Crystal record: SrIrSn (P4/nmm)

SrIrSn was derived from SrRhSn (P4/nmm; itself a constructed crystal) by replacing Rh by Ir.

Method
We optimised the atoms and lattice with plane-wave r2SCAN in our DFT code, keeping the symmetry. For comparison we relaxed it with the hybrid HSE06 (our DFT code).

Computing times, on virtual CPUs of a shared AMD EPYC server
Method | k-points | One run
r2SCAN (our DFT code) | 8×8×5 | 45 s on 1 CPU
r2SCAN+SOC (our DFT code) | 8×8×5 | 2.6 min on 1 CPU
HISS (our DFT code) | 7×7×4 | 55 s on 4 CPUs
HSE06 (our DFT code) | 7×7×4 | 46 s on 4 CPUs
One run is the wall time to compute the 6-atom cell from scratch, at fixed geometry with those k-points, plus any analysis of its bands, orbitals and charges, which differs between methods.

The plasma energy is the unscreened one, from the bands' slopes on the Fermi surface, which was sampled on a fine grid of its own, and not on the k-mesh. It is not the plasmon's energy, which is shifted by transitions between bands. Among metals that have been measured, Drude fits to optical data mostly come within 10% of such values for simple and noble metals. They are up to about 40% lower for transition metals and their compounds, and lower still for strongly correlated ones. The mean over directions is a root mean square. Spin-orbit coupling can matter with Ir: in tests on metals with 5d elements, it lowered the plasma energy by 5% typically and 17% at most. The product ρλ of resistivity and mean free path follows from the Fermi surface alone, which was sampled on a fine grid of its own, and not on the k-mesh. It assumes one mean free path λ for all electrons, and gives neither ρ nor λ by itself. The smaller it is, the less resistivity a thin film's or wire's surfaces add. As a guide to real films it is rough: among metals that have been measured, fits to resistivity against thickness match it for some, and are larger for most, at times tenfold. The mean over directions is a harmonic one. Spin-orbit coupling can matter with Ir: in tests on W and Pt, it raised ρλ by 10 to 25%. HSE06 tends to make a metal's bands too wide and its moments too large, so a GGA is often nearer to measurement.

Structure
The crystal is tetragonal (P4/nmm). Its primitive cell in POSCAR format:
SrIrSn
1.0
4.5111 0 0
0 4.5111 0
0 0 7.5569
Sr Ir Sn
2 2 2
Direct
0.5 0 0.3127
0 0.5 0.6873
0 0 0
0.5 0.5 0
0.5 0 0.8062
0 0.5 0.1938

Properties
Property | Method and value
Formation energy (eV/atom) | r2SCAN gives −0.548, HSE06 gives −0.549
Volume per atom (Å³) | r2SCAN gives 25.63, HSE06 gives 25.58
Drude plasma energy (mean over directions), in eV | r2SCAN gives 3.16
Resistivity times mean free path, ρλ (mean over directions), in 10⁻¹⁶ Ω m² | r2SCAN gives 22.2

It has no band gap in r2SCAN. It has none in HISS or HSE06 either.

Stability
At 0 K, PBEsol in the program VASP finds no imaginary vibration at the zone centre, though the machine-learned potential SevenNet-l3i5 finds it unstable, with imaginary vibration at the zone centre (down to 27i cm⁻¹).